Relaxed structures: P6/mmm TiB2(0001) on Pmc21 AlGaN2(010) [wurtzite (10-10)]

2 cells of TiB2(0001) on 1 of AlGaN2(010), with [11-20] along [100]; the film is strained by +3.8% and −2.9% in the plane and +0.1% along its normal. The learned potential PET-MAD placed the film on the substrate, for up to three pairs of terminations. DFT then relaxed up to 6 Å on each side of the interface, with the rest of the substrate held and the rest of the film rigid, and the same atoms of each slab alone.

The interface (8 Al, 16 B, 8 Ga, 16 N and 8 Ti atoms), relaxed in r2SCAN+rVV10:
56
Lattice="3.1415 0 0 0 5.0877 0 0 0 46.08" pbc="T T F"
N 0 1.965 6.555
Ga 3.141 0.17 6.769
Al 1.572 2.531 7.318
N 1.571 4.422 7.424
Al 1.571 0.012 9.243
N 1.57 1.895 9.159
Ga 3.141 2.53 10.087
N 3.141 4.499 10.069
Ga 0 0.002 11.927
N 0 1.963 11.956
Al 1.571 2.544 12.828
N 1.571 4.433 12.865
Al 1.571 0 14.63
N 1.571 1.889 14.593
Ga 0 2.546 15.531
N 0 4.507 15.502
Ga 0 0.002 17.362
N 0 1.963 17.391
Al 1.571 2.544 18.263
N 1.571 4.433 18.3
N 1.571 1.889 20.028
Al 1.571 0 20.065
N 0 4.507 20.937
Ga 0 2.546 20.966
Ga 0 0.004 22.796
N 0 1.962 22.816
Al 1.571 2.55 23.684
N 1.571 4.436 23.728
N 1.57 1.873 25.434
Al 1.57 5.08 25.506
Ga 3.141 2.495 26.418
N 3.141 4.521 26.372
Ti 3.141 4.353 28.343
Ti 1.57 1.803 28.55
B 1.57 0.107 30.007
B 3.141 0.936 30.022
B 3.141 2.655 30.037
B 1.57 3.49 30.015
Ti 1.57 1.794 31.645
Ti 3.141 4.341 31.637
B 1.57 0.106 33.248
B 3.141 0.942 33.247
B 3.141 2.65 33.248
B 1.57 3.486 33.247
Ti 1.57 1.797 34.859
Ti 3.141 4.34 34.859
B 1.569 0.104 36.462
B 3.14 0.942 36.461
B 3.14 2.648 36.462
B 1.57 3.486 36.461
Ti 1.569 1.794 38.097
Ti 3.14 4.338 38.097
B 1.568 0.098 39.592
B 3.141 0.946 39.592
B 3.139 2.642 39.592
B 1.57 3.49 39.592

The strained slab of P6/mmm TiB2(0001) alone (16 B and 8 Ti atoms), relaxed in r2SCAN+rVV10:
24
Lattice="3.1415 0 0 0 5.0877 0 0 0 25.6" pbc="T T F"
Ti 1.569 1.819 7.268
Ti 3.14 4.362 7.268
B 1.569 0.129 8.796
B 3.14 0.963 8.796
B 3.14 2.673 8.797
B 1.569 3.507 8.797
Ti 1.569 1.818 10.412
Ti 3.14 4.362 10.412
B 1.569 0.128 12.024
B 3.14 0.964 12.022
B 3.14 2.672 12.024
B 1.569 3.508 12.022
Ti 1.569 1.819 13.635
Ti 3.14 4.363 13.635
B 1.569 0.126 15.237
B 3.139 0.965 15.236
B 3.139 2.67 15.237
B 1.569 3.508 15.236
Ti 1.568 1.817 16.873
Ti 3.139 4.361 16.873
B 1.567 0.12 18.368
B 3.14 0.969 18.368
B 3.138 2.664 18.368
B 1.569 3.512 18.368
